Relaxed structures from a DFT study of Y on Ga's site at the inversion domain boundary of the type IDB* on (10-10) in GaN (P63mc)

They can include metastable forms and reference structures, such as a clean host or a free molecule. Learned potentials proposed many of the starting structures, and made any amorphous part.

A guest at one site (Ga143N144Y), relaxed in r2SCAN:
288
Lattice="9.551 0 0 0 10.3685 0 0 0 33.1744" pbc="T T T"
N 0.001 3.202 0.85
N 3.182 3.202 0.85
N 6.367 3.204 0.823
Ga 6.367 5.156 0.846
Ga 3.184 5.155 0.855
Ga 9.55 5.155 0.855
N 0 8.386 0.861
N 3.183 8.386 0.861
N 6.367 8.386 0.856
Ga 0.001 10.339 0.862
Ga 3.183 10.339 0.862
Ga 6.367 10.336 0.857
Ga 4.786 2.56 1.743
Ga 7.948 2.56 1.743
N 1.592 0.613 1.781
N 4.776 0.607 1.776
N 7.958 0.607 1.776
Ga 1.592 2.566 1.77
N 1.592 5.794 1.772
N 4.779 5.798 1.766
N 7.955 5.798 1.766
Ga 1.592 7.748 1.777
Ga 4.777 7.749 1.775
Ga 7.957 7.749 1.775
N 1.592 3.2 3.616
N 4.8 3.204 3.56
N 7.934 3.204 3.56
Ga 1.592 5.157 3.611
Ga 4.782 5.155 3.6
Ga 7.952 5.155 3.6
N 1.592 8.398 3.614
N 4.782 8.391 3.615
N 7.953 8.391 3.615
Ga 4.779 10.344 3.621
Ga 7.955 10.344 3.621
Ga 1.592 10.35 3.623
N 3.185 0.603 4.55
N 6.367 0.617 4.543
N 9.549 0.603 4.55
Ga 3.226 2.557 4.478
Ga 6.367 2.57 4.518
Ga 9.508 2.557 4.478
N 3.188 5.817 4.503
N 6.367 5.789 4.538
N 9.546 5.817 4.503
Ga 6.367 7.741 4.533
Ga 3.185 7.759 4.518
Ga 9.549 7.759 4.518
N 3.394 3.28 6.237
N 9.34 3.28 6.237
Ga 3.255 5.193 6.334
Ga 9.48 5.193 6.334
N 6.367 3.207 6.369
Ga 6.367 5.147 6.389
N 0.003 8.364 6.378
N 3.18 8.364 6.378
N 6.367 8.399 6.374
Ga 0.01 10.322 6.408
Ga 3.174 10.322 6.408
Ga 6.367 10.339 6.388
N 1.592 0.522 7.333
N 4.775 0.583 7.286
N 7.959 0.583 7.286
Ga 4.816 2.565 7.259
Ga 7.919 2.565 7.259
Y 1.592 2.803 7.336
N 1.592 5.656 7.278
N 4.795 5.804 7.284
N 7.939 5.804 7.284
Ga 1.592 7.725 7.272
Ga 4.785 7.772 7.277
Ga 7.95 7.772 7.277
Ga 4.772 0.647 9.235
Ga 7.963 0.646 9.235
N 4.765 2.63 9.225
N 7.97 2.63 9.225
Ga 4.778 5.839 9.231
Ga 7.957 5.839 9.231
N 1.592 7.784 9.216
N 4.778 7.82 9.226
N 7.957 7.82 9.226
Ga 1.592 0.632 9.276
Ga 1.592 5.816 9.251
N 1.592 2.579 9.504
N 3.195 0.003 10.141
N 6.367 0.025 10.125
N 9.54 0.003 10.141
Ga 6.367 3.255 10.111
N 3.194 5.199 10.134
N 6.367 5.202 10.121
N 9.541 5.199 10.134
Ga 3.185 8.432 10.109
Ga 6.367 8.449 10.113
Ga 9.55 8.432 10.109
Ga 3.214 3.251 10.208
Ga 9.521 3.251 10.209
Ga 3.19 0.664 11.981
Ga 6.368 0.67 11.97
Ga 9.546 0.664 11.981
N 3.212 2.612 12.035
N 6.368 2.622 11.965
N 9.523 2.612 12.035
Ga 3.187 5.854 11.977
Ga 6.368 5.854 11.965
Ga 9.548 5.854 11.977
N 0.001 7.801 11.96
N 3.183 7.801 11.96
N 6.368 7.804 11.957
N 1.592 0.025 12.885
N 4.782 0.022 12.888
N 7.953 0.022 12.888
Ga 1.592 3.249 12.901
Ga 4.795 3.259 12.915
Ga 7.94 3.259 12.915
N 1.592 5.206 12.881
N 4.781 5.213 12.886
N 7.954 5.213 12.886
Ga 1.592 8.44 12.878
Ga 4.777 8.439 12.878
Ga 7.958 8.439 12.878
Ga 1.592 0.666 14.724
Ga 4.779 0.665 14.726
Ga 7.957 0.665 14.726
N 1.592 2.618 14.738
N 4.785 2.618 14.745
N 7.95 2.618 14.745
Ga 1.592 5.85 14.721
Ga 4.778 5.854 14.724
Ga 7.958 5.854 14.724
N 1.592 7.803 14.717
N 4.776 7.805 14.718
N 7.959 7.805 14.718
N 0 0.027 15.638
N 3.184 0.027 15.638
N 6.368 0.026 15.644
Ga 3.186 3.258 15.646
Ga 9.55 3.258 15.646
N 0 5.212 15.637
N 3.185 5.212 15.637
N 6.368 5.214 15.642
Ga 0 8.443 15.635
Ga 3.184 8.443 15.635
Ga 6.368 8.443 15.637
Ga 6.368 3.261 15.662
Ga 0 0.668 17.475
Ga 3.184 0.668 17.475
Ga 6.368 0.668 17.479
N 0 2.621 17.482
N 3.185 2.621 17.482
N 6.368 2.62 17.492
Ga 0 5.853 17.474
Ga 3.184 5.853 17.474
Ga 6.368 5.854 17.478
N 0 7.806 17.472
N 3.184 7.806 17.472
N 6.368 7.806 17.474
N 1.592 0.03 18.391
N 4.775 0.03 18.392
N 7.96 0.03 18.392
Ga 1.592 3.262 18.393
Ga 4.774 3.262 18.397
Ga 7.961 3.262 18.397
N 1.592 5.215 18.39
N 4.775 5.215 18.392
N 7.96 5.215 18.392
Ga 1.592 8.446 18.388
Ga 4.775 8.446 18.389
Ga 7.96 8.446 18.389
Ga 1.592 0.669 20.229
Ga 4.775 0.669 20.23
Ga 7.96 0.669 20.23
N 1.592 2.623 20.23
N 4.775 2.623 20.233
N 7.96 2.623 20.233
Ga 1.592 5.854 20.228
Ga 4.775 5.854 20.229
Ga 7.96 5.854 20.229
N 1.592 7.808 20.226
N 4.776 7.808 20.227
N 7.96 7.808 20.227
N 0.001 0.033 21.143
N 3.184 0.033 21.143
N 6.368 0.033 21.143
Ga 0.001 3.268 21.138
Ga 3.183 3.268 21.138
Ga 6.368 3.268 21.138
N 0.001 5.218 21.143
N 3.184 5.218 21.143
N 6.368 5.218 21.143
Ga 0.001 8.453 21.135
Ga 3.184 8.453 21.135
Ga 6.368 8.453 21.135
Ga 0 0.673 22.988
Ga 3.184 0.673 22.988
Ga 6.368 0.673 22.989
N 0 2.617 22.976
N 3.184 2.617 22.976
N 6.368 2.617 22.977
Ga 0 5.858 22.988
Ga 3.184 5.858 22.988
Ga 6.368 5.858 22.988
N 0 7.802 22.975
N 3.184 7.802 22.974
N 6.368 7.802 22.975
N 1.592 0.045 23.866
N 4.776 0.045 23.866
N 7.959 0.045 23.866
Ga 1.592 3.249 23.859
Ga 4.776 3.249 23.859
Ga 7.959 3.249 23.859
N 1.592 5.229 23.865
N 4.776 5.229 23.865
N 7.959 5.229 23.865
Ga 1.592 8.433 23.859
Ga 4.776 8.433 23.859
Ga 7.959 8.433 23.859
N 1.592 3.185 25.802
N 4.775 3.185 25.803
N 7.959 3.185 25.803
Ga 1.592 5.166 25.81
Ga 4.775 5.165 25.81
Ga 7.959 5.165 25.81
N 1.592 8.369 25.803
N 4.776 8.369 25.803
N 7.959 8.369 25.803
Ga 1.592 10.349 25.811
Ga 4.776 10.349 25.811
Ga 7.959 10.349 25.811
N 0 0.612 26.695
N 3.184 0.612 26.695
N 6.367 0.612 26.695
Ga 0 2.556 26.679
Ga 3.183 2.556 26.679
Ga 6.367 2.556 26.68
N 0 5.797 26.693
N 3.183 5.797 26.693
N 6.367 5.797 26.693
Ga 0 7.741 26.682
Ga 3.184 7.741 26.682
Ga 6.367 7.741 26.682
N 0.001 3.197 28.523
N 3.182 3.197 28.523
N 6.367 3.196 28.524
Ga 0 5.146 28.532
Ga 3.183 5.146 28.532
Ga 6.367 5.146 28.532
N 0 8.381 28.527
N 3.183 8.38 28.527
N 6.367 8.38 28.527
Ga 0 10.329 28.534
Ga 3.183 10.329 28.534
Ga 6.367 10.329 28.534
N 1.592 0.606 29.443
N 4.775 0.606 29.442
N 7.96 0.606 29.442
Ga 1.592 2.56 29.437
Ga 4.774 2.559 29.435
Ga 7.961 2.559 29.435
N 1.592 5.791 29.441
N 4.775 5.791 29.439
N 7.96 5.791 29.439
Ga 1.592 7.744 29.442
Ga 4.775 7.744 29.441
Ga 7.96 7.744 29.441
N 1.592 3.2 31.273
N 4.772 3.2 31.27
N 7.963 3.2 31.27
Ga 1.592 5.152 31.279
Ga 4.774 5.152 31.276
Ga 7.96 5.152 31.276
N 1.592 8.384 31.281
N 4.774 8.384 31.279
N 7.96 8.384 31.279
Ga 1.592 10.336 31.282
Ga 4.774 10.335 31.28
Ga 7.96 10.335 31.28
N 0 0.608 32.198
N 3.183 0.608 32.197
N 6.367 0.607 32.193
Ga 0.002 2.561 32.189
Ga 3.182 2.561 32.189
Ga 6.367 2.56 32.174
N 0 5.793 32.193
N 3.184 5.793 32.193
N 6.367 5.794 32.186
Ga 0 7.746 32.197
Ga 3.183 7.746 32.197
Ga 6.367 7.746 32.193

A guest at one site (Ga143N144Y), relaxed in r2SCAN:
288
Lattice="9.551 0 0 0 10.3685 0 0 0 33.1744" pbc="T T T"
Ga 0 10.329 0.842
Ga 3.2 10.322 0.831
Ga 6.351 10.322 0.831
N 0 3.187 0.86
N 3.189 3.19 0.852
N 6.362 3.19 0.852
Ga 0 5.14 0.862
Ga 3.186 5.142 0.859
Ga 6.364 5.142 0.859
N 0 8.374 0.857
N 3.188 8.369 0.855
N 6.363 8.369 0.855
N 1.615 0.595 1.721
N 7.936 0.595 1.721
N 4.775 0.594 1.776
Ga 1.6 2.546 1.765
Ga 4.776 2.549 1.777
Ga 7.951 2.546 1.765
N 1.594 5.781 1.776
N 4.775 5.777 1.785
N 7.957 5.781 1.776
Ga 1.594 7.732 1.769
Ga 4.775 7.73 1.778
Ga 7.957 7.732 1.769
Ga 1.61 10.328 3.547
Ga 7.941 10.328 3.547
N 1.616 3.197 3.601
N 4.776 3.181 3.62
N 7.936 3.197 3.601
Ga 1.607 5.139 3.613
Ga 4.776 5.138 3.626
Ga 7.944 5.139 3.613
N 1.59 8.366 3.613
N 4.776 8.373 3.618
N 7.962 8.366 3.613
Ga 4.775 10.326 3.619
N 0 0.668 4.293
N 3.175 0.583 4.544
N 6.376 0.583 4.544
Ga 3.185 2.539 4.537
Ga 6.367 2.539 4.537
Ga 0 2.581 4.471
N 0 5.725 4.534
N 3.186 5.782 4.546
N 6.365 5.782 4.546
Ga 0 7.672 4.512
Ga 3.184 7.731 4.53
Ga 6.367 7.731 4.53
Y 0 0.01 6.384
N 0 3.122 6.379
N 3.202 3.204 6.372
N 6.349 3.204 6.372
Ga 0 5.106 6.399
Ga 3.199 5.137 6.394
Ga 6.352 5.137 6.394
N 0 8.181 6.375
N 3.178 8.368 6.377
N 6.373 8.368 6.377
Ga 3.221 10.318 6.41
Ga 6.33 10.318 6.41
N 4.776 0.579 7.295
Ga 1.637 2.608 7.318
Ga 4.776 2.557 7.276
Ga 7.914 2.608 7.318
N 1.601 5.701 7.304
N 7.95 5.701 7.304
N 4.776 5.777 7.29
Ga 1.606 7.678 7.272
Ga 7.945 7.678 7.272
Ga 4.776 7.751 7.273
N 1.779 0.659 7.406
N 7.772 0.659 7.406
Ga 4.776 0.655 9.245
N 4.776 2.638 9.227
Ga 4.776 5.854 9.239
N 1.596 7.812 9.218
N 4.776 7.835 9.22
N 7.955 7.812 9.218
Ga 1.633 0.704 9.304
Ga 7.919 0.703 9.304
N 1.589 2.685 9.266
N 7.962 2.685 9.266
Ga 1.596 5.826 9.252
Ga 7.956 5.826 9.252
N 0 0.042 10.122
Ga 0 3.293 10.144
Ga 3.197 3.281 10.13
Ga 6.354 3.281 10.13
N 0 5.231 10.144
N 3.195 5.222 10.139
N 6.357 5.222 10.139
Ga 0 8.456 10.095
Ga 3.182 8.455 10.11
Ga 6.369 8.455 10.11
N 3.203 0.029 10.171
N 6.348 0.029 10.171
Ga 0 0.684 11.976
Ga 3.194 0.686 11.997
Ga 6.357 0.686 11.997
N 0 2.634 11.978
N 3.189 2.637 11.975
N 6.363 2.637 11.975
Ga 0 5.882 11.978
Ga 3.186 5.874 11.977
Ga 6.365 5.874 11.977
N 0 7.83 11.953
N 3.184 7.821 11.961
N 6.367 7.821 11.961
N 1.592 0.044 12.888
N 4.776 0.04 12.91
N 7.96 0.044 12.888
Ga 1.594 3.274 12.886
Ga 4.776 3.276 12.893
Ga 7.958 3.274 12.886
N 1.592 5.229 12.883
N 4.776 5.229 12.889
N 7.959 5.229 12.883
Ga 1.592 8.46 12.875
Ga 4.776 8.457 12.881
Ga 7.959 8.46 12.875
Ga 1.591 0.683 14.725
Ga 4.776 0.683 14.738
Ga 7.96 0.683 14.726
N 1.593 2.636 14.724
N 4.776 2.636 14.729
N 7.958 2.636 14.724
Ga 1.592 5.868 14.721
Ga 4.776 5.868 14.725
Ga 7.959 5.868 14.721
N 1.592 7.82 14.716
N 4.776 7.819 14.72
N 7.96 7.82 14.716
N 0 0.042 15.64
N 3.181 0.042 15.643
N 6.371 0.042 15.643
Ga 0 3.275 15.638
Ga 3.183 3.275 15.641
Ga 6.368 3.275 15.641
N 0 5.227 15.636
N 3.183 5.227 15.638
N 6.368 5.227 15.638
Ga 0 8.458 15.634
Ga 3.183 8.458 15.635
Ga 6.368 8.458 15.635
Ga 0 0.681 17.476
Ga 3.182 0.681 17.478
Ga 6.369 0.681 17.478
N 0 2.634 17.474
N 3.183 2.633 17.477
N 6.368 2.633 17.477
Ga 0 5.865 17.473
Ga 3.183 5.865 17.475
Ga 6.368 5.865 17.475
N 0 7.818 17.471
N 3.183 7.818 17.472
N 6.368 7.818 17.472
N 1.591 0.041 18.391
N 4.776 0.041 18.39
N 7.96 0.041 18.391
Ga 1.591 3.273 18.39
Ga 4.776 3.273 18.39
Ga 7.96 3.273 18.39
N 1.591 5.226 18.389
N 4.776 5.226 18.389
N 7.96 5.226 18.389
Ga 1.592 8.457 18.387
Ga 4.776 8.457 18.387
Ga 7.96 8.457 18.387
Ga 1.592 0.678 20.229
Ga 4.776 0.678 20.228
Ga 7.96 0.678 20.229
N 1.592 2.632 20.226
N 4.776 2.631 20.227
N 7.96 2.632 20.226
Ga 1.592 5.862 20.228
Ga 4.776 5.862 20.228
Ga 7.959 5.862 20.228
N 1.592 7.816 20.224
N 4.776 7.816 20.224
N 7.959 7.816 20.224
N 0 0.04 21.142
N 3.184 0.04 21.141
N 6.368 0.04 21.141
Ga 0 3.275 21.135
Ga 3.184 3.275 21.134
Ga 6.368 3.275 21.134
N 0 5.224 21.141
N 3.184 5.224 21.141
N 6.368 5.224 21.141
Ga 0 8.459 21.133
Ga 3.184 8.459 21.133
Ga 6.367 8.459 21.133
Ga 0 0.677 22.986
Ga 3.184 0.677 22.986
Ga 6.367 0.677 22.986
N 0 2.621 22.973
N 3.184 2.621 22.973
N 6.367 2.621 22.973
Ga 0 5.861 22.987
Ga 3.184 5.861 22.987
Ga 6.367 5.861 22.987
N 0 7.805 22.971
N 3.184 7.805 22.971
N 6.367 7.805 22.971
N 1.592 0.047 23.863
N 4.776 0.047 23.863
N 7.959 0.047 23.863
Ga 1.592 3.251 23.857
Ga 4.776 3.251 23.857
Ga 7.959 3.251 23.857
N 1.592 5.232 23.865
N 4.776 5.232 23.865
N 7.959 5.232 23.865
Ga 1.592 8.435 23.855
Ga 4.776 8.435 23.855
Ga 7.959 8.435 23.855
N 1.591 3.184 25.801
N 4.775 3.184 25.801
N 7.96 3.184 25.801
Ga 1.591 5.164 25.81
Ga 4.775 5.164 25.81
Ga 7.959 5.164 25.81
N 1.591 8.367 25.8
N 4.775 8.367 25.8
N 7.96 8.367 25.8
Ga 1.591 10.349 25.807
Ga 4.775 10.349 25.807
Ga 7.96 10.349 25.807
N 0 0.61 26.691
N 3.183 0.61 26.689
N 6.368 0.61 26.689
Ga 0 2.554 26.679
Ga 3.183 2.554 26.678
Ga 6.368 2.554 26.678
N 0 5.794 26.695
N 3.183 5.794 26.694
N 6.368 5.794 26.694
Ga 0 7.738 26.679
Ga 3.183 7.738 26.678
Ga 6.368 7.738 26.678
N 0 3.191 28.525
N 3.183 3.191 28.524
N 6.368 3.191 28.524
Ga 0 5.14 28.534
Ga 3.183 5.14 28.533
Ga 6.368 5.14 28.533
N 0 8.375 28.525
N 3.183 8.375 28.524
N 6.368 8.375 28.524
Ga 0 10.325 28.53
Ga 3.182 10.324 28.526
Ga 6.369 10.324 28.526
N 1.592 0.6 29.436
N 4.775 0.6 29.427
N 7.959 0.6 29.436
Ga 1.592 2.553 29.439
Ga 4.775 2.554 29.435
Ga 7.959 2.553 29.439
N 1.592 5.784 29.444
N 4.775 5.783 29.44
N 7.959 5.784 29.444
Ga 1.592 7.737 29.439
Ga 4.775 7.736 29.435
Ga 7.959 7.737 29.439
N 1.592 3.19 31.278
N 4.775 3.191 31.272
N 7.959 3.19 31.278
Ga 1.592 5.142 31.281
Ga 4.775 5.142 31.277
Ga 7.959 5.142 31.281
N 1.592 8.374 31.278
N 4.775 8.373 31.274
N 7.959 8.374 31.278
Ga 1.593 10.327 31.272
Ga 4.775 10.325 31.259
Ga 7.958 10.327 31.272
N 0 0.598 32.181
N 3.191 0.598 32.175
N 6.36 0.598 32.175
Ga 0 2.551 32.193
Ga 3.187 2.551 32.19
Ga 6.364 2.551 32.19
N 0 5.781 32.198
N 3.185 5.781 32.196
N 6.366 5.781 32.196
Ga 0 7.734 32.194
Ga 3.185 7.732 32.191
Ga 6.366 7.732 32.191

A guest at one site (Ga143N144Y), relaxed in r2SCAN:
288
Lattice="9.551 0 0 0 10.3685 0 0 0 33.1744" pbc="T T T"
N 3.207 3.198 0.81
N 6.343 3.198 0.81
Ga 3.189 5.149 0.848
Ga 6.361 5.149 0.849
N -0.001 3.19 0.858
Ga -0.001 5.147 0.856
N -0.001 8.388 0.86
N 3.188 8.384 0.858
N 6.361 8.384 0.858
Ga -0.001 10.34 0.863
Ga 3.188 10.336 0.858
Ga 6.362 10.336 0.858
Ga 1.632 2.56 1.73
Ga 7.918 2.56 1.731
N 1.595 0.6 1.786
N 4.775 0.61 1.784
N 7.955 0.6 1.786
Ga 4.775 2.565 1.768
N 1.594 5.8 1.755
N 4.775 5.787 1.783
N 7.956 5.8 1.755
Ga 1.594 7.742 1.765
Ga 4.775 7.742 1.783
Ga 7.956 7.742 1.765
N 1.771 3.271 3.503
N 7.778 3.271 3.503
N 4.775 3.198 3.614
Ga 4.775 5.149 3.626
Ga 1.639 5.19 3.595
Ga 7.911 5.19 3.595
N 1.6 8.332 3.619
N 7.949 8.332 3.619
N 4.775 8.389 3.622
Ga 1.601 10.282 3.621
Ga 4.775 10.339 3.626
Ga 7.948 10.282 3.621
N 3.178 0.599 4.549
N 6.372 0.599 4.549
Ga 3.218 2.554 4.526
Ga 6.331 2.554 4.526
Ga -0.001 7.713 4.546
Ga 3.196 7.741 4.549
Ga 6.354 7.741 4.549
N -0.001 0.42 4.554
Y -0.001 2.621 4.58
N -0.001 5.718 4.555
N 3.201 5.803 4.559
N 6.349 5.802 4.559
N 3.174 3.201 6.387
N 6.376 3.201 6.387
Ga 3.186 5.152 6.4
Ga 6.364 5.152 6.4
N -0.001 8.344 6.404
N 3.187 8.401 6.39
N 6.363 8.401 6.39
Ga -0.001 10.285 6.424
Ga 3.181 10.345 6.405
Ga 6.369 10.345 6.405
Ga -0.001 5.197 6.474
N -0.001 3.295 6.67
N 1.587 0.595 7.298
N 4.775 0.603 7.288
N 7.963 0.595 7.298
Ga 4.775 2.581 7.282
N 1.618 5.801 7.3
N 4.775 5.776 7.288
N 7.931 5.801 7.3
Ga 1.607 7.765 7.292
Ga 4.775 7.761 7.28
Ga 7.943 7.765 7.292
Ga 1.615 2.59 7.366
Ga 7.935 2.59 7.366
Ga 4.775 0.658 9.237
N 4.775 2.64 9.233
Ga 1.598 5.844 9.245
Ga 4.775 5.837 9.235
Ga 7.952 5.844 9.245
N 1.594 7.827 9.24
N 4.775 7.818 9.228
N 7.956 7.827 9.24
Ga 1.595 0.639 9.253
Ga 7.955 0.639 9.253
N 1.611 2.613 9.293
N 7.939 2.613 9.293
N 0 0.018 10.135
N 3.192 0.019 10.132
N 6.359 0.019 10.132
Ga 0 3.26 10.123
Ga 3.196 3.264 10.141
Ga 6.354 3.264 10.141
N 0 5.207 10.121
N 3.187 5.209 10.132
N 6.363 5.209 10.132
Ga 0 8.445 10.12
Ga 3.189 8.446 10.118
Ga 6.361 8.446 10.118
Ga 0 0.677 11.973
Ga 3.186 0.675 11.973
Ga 6.364 0.675 11.973
N 0 2.626 11.972
N 3.191 2.624 11.981
N 6.36 2.624 11.981
Ga 0 5.856 11.967
Ga 3.185 5.86 11.972
Ga 6.365 5.86 11.972
N 0 7.806 11.964
N 3.185 7.809 11.964
N 6.365 7.809 11.964
N 1.592 0.031 12.879
N 4.775 0.03 12.884
N 7.958 0.031 12.879
Ga 1.592 3.261 12.883
Ga 4.775 3.263 12.896
Ga 7.958 3.261 12.883
N 1.592 5.216 12.878
N 4.775 5.217 12.884
N 7.958 5.216 12.878
Ga 1.592 8.446 12.877
Ga 4.775 8.446 12.881
Ga 7.959 8.446 12.877
Ga 1.592 0.672 14.718
Ga 4.775 0.672 14.721
Ga 7.958 0.672 14.718
N 1.592 2.625 14.721
N 4.775 2.624 14.729
N 7.958 2.625 14.721
Ga 1.591 5.857 14.716
Ga 4.775 5.858 14.72
Ga 7.959 5.857 14.716
N 1.592 7.809 14.716
N 4.775 7.809 14.719
N 7.959 7.809 14.716
N 0 0.032 15.632
N 3.183 0.032 15.634
N 6.368 0.032 15.634
Ga 0 3.264 15.634
Ga 3.182 3.264 15.638
Ga 6.368 3.264 15.638
N 0 5.217 15.632
N 3.182 5.217 15.633
N 6.368 5.217 15.633
Ga 0 8.448 15.631
Ga 3.183 8.448 15.633
Ga 6.368 8.448 15.633
Ga 0 0.673 17.469
Ga 3.183 0.673 17.47
Ga 6.367 0.673 17.47
N 0 2.625 17.471
N 3.183 2.625 17.473
N 6.368 2.625 17.473
Ga 0 5.857 17.469
Ga 3.183 5.857 17.47
Ga 6.367 5.857 17.47
N 0 7.81 17.468
N 3.183 7.81 17.47
N 6.367 7.81 17.47
N 1.591 0.034 18.385
N 4.775 0.034 18.385
N 7.959 0.034 18.385
Ga 1.591 3.266 18.386
Ga 4.775 3.266 18.385
Ga 7.959 3.266 18.386
N 1.591 5.218 18.385
N 4.775 5.218 18.385
N 7.959 5.218 18.385
Ga 1.591 8.45 18.384
Ga 4.775 8.45 18.384
Ga 7.959 8.45 18.384
Ga 1.591 0.672 20.223
Ga 4.775 0.672 20.224
Ga 7.959 0.672 20.223
N 1.591 2.626 20.222
N 4.775 2.626 20.222
N 7.959 2.626 20.222
Ga 1.591 5.857 20.223
Ga 4.775 5.857 20.223
Ga 7.959 5.857 20.223
N 1.591 7.811 20.221
N 4.775 7.811 20.221
N 7.959 7.811 20.221
N 0 0.035 21.137
N 3.183 0.036 21.137
N 6.367 0.036 21.137
Ga 0 3.271 21.13
Ga 3.183 3.271 21.13
Ga 6.367 3.271 21.13
N 0 5.22 21.137
N 3.183 5.22 21.136
N 6.367 5.22 21.136
Ga 0 8.455 21.13
Ga 3.183 8.455 21.13
Ga 6.367 8.455 21.13
Ga 0 0.674 22.983
Ga 3.183 0.674 22.983
Ga 6.367 0.674 22.983
N 0 2.618 22.968
N 3.183 2.618 22.968
N 6.367 2.618 22.968
Ga 0 5.859 22.982
Ga 3.183 5.859 22.982
Ga 6.367 5.859 22.982
N 0 7.803 22.969
N 3.183 7.803 22.969
N 6.367 7.803 22.969
N 1.591 0.046 23.861
N 4.775 0.046 23.861
N 7.959 0.046 23.861
Ga 1.591 3.25 23.851
Ga 4.775 3.25 23.851
Ga 7.959 3.25 23.851
N 1.591 5.231 23.859
N 4.775 5.231 23.86
N 7.959 5.231 23.859
Ga 1.591 8.434 23.853
Ga 4.775 8.434 23.854
Ga 7.959 8.434 23.853
N 1.59 3.184 25.794
N 4.775 3.184 25.795
N 7.96 3.184 25.794
Ga 1.591 5.165 25.804
Ga 4.775 5.165 25.804
Ga 7.959 5.165 25.804
N 1.591 8.368 25.798
N 4.775 8.368 25.798
N 7.959 8.368 25.798
Ga 1.591 10.348 25.806
Ga 4.775 10.349 25.806
Ga 7.959 10.348 25.806
N 0 0.611 26.691
N 3.183 0.611 26.69
N 6.367 0.611 26.69
Ga -0.001 2.555 26.673
Ga 3.182 2.555 26.671
Ga 6.368 2.555 26.671
N 0 5.796 26.689
N 3.183 5.796 26.688
N 6.367 5.796 26.688
Ga 0 7.74 26.678
Ga 3.183 7.74 26.676
Ga 6.367 7.74 26.676
N -0.001 3.195 28.517
N 3.18 3.195 28.514
N 6.37 3.195 28.514
Ga -0.001 5.144 28.529
Ga 3.182 5.144 28.527
Ga 6.368 5.144 28.527
N -0.001 8.378 28.524
N 3.182 8.378 28.522
N 6.368 8.378 28.522
Ga -0.001 10.327 28.531
Ga 3.182 10.327 28.529
Ga 6.368 10.327 28.529
N 1.591 0.603 29.44
N 4.775 0.602 29.435
N 7.959 0.603 29.44
Ga 1.59 2.558 29.431
Ga 4.775 2.556 29.418
Ga 7.96 2.558 29.431
N 1.591 5.788 29.438
N 4.775 5.789 29.432
N 7.959 5.788 29.438
Ga 1.591 7.742 29.439
Ga 4.775 7.742 29.435
Ga 7.959 7.742 29.439
N 4.775 3.198 31.245
N 1.59 3.196 31.269
N 7.96 3.196 31.269
Ga 1.592 5.149 31.276
Ga 4.775 5.15 31.268
Ga 7.958 5.149 31.276
N 1.591 8.38 31.279
N 4.775 8.38 31.273
N 7.959 8.38 31.279
Ga 1.591 10.332 31.279
Ga 4.775 10.33 31.274
Ga 7.959 10.332 31.279
N -0.001 0.606 32.197
N 3.185 0.602 32.192
N 6.365 0.602 32.192
Ga -0.001 2.558 32.188
Ga 3.193 2.555 32.164
Ga 6.357 2.555 32.164
N -0.001 5.788 32.193
N 3.186 5.791 32.188
N 6.364 5.791 32.188
Ga -0.001 7.742 32.197
Ga 3.185 7.743 32.193
Ga 6.365 7.743 32.193
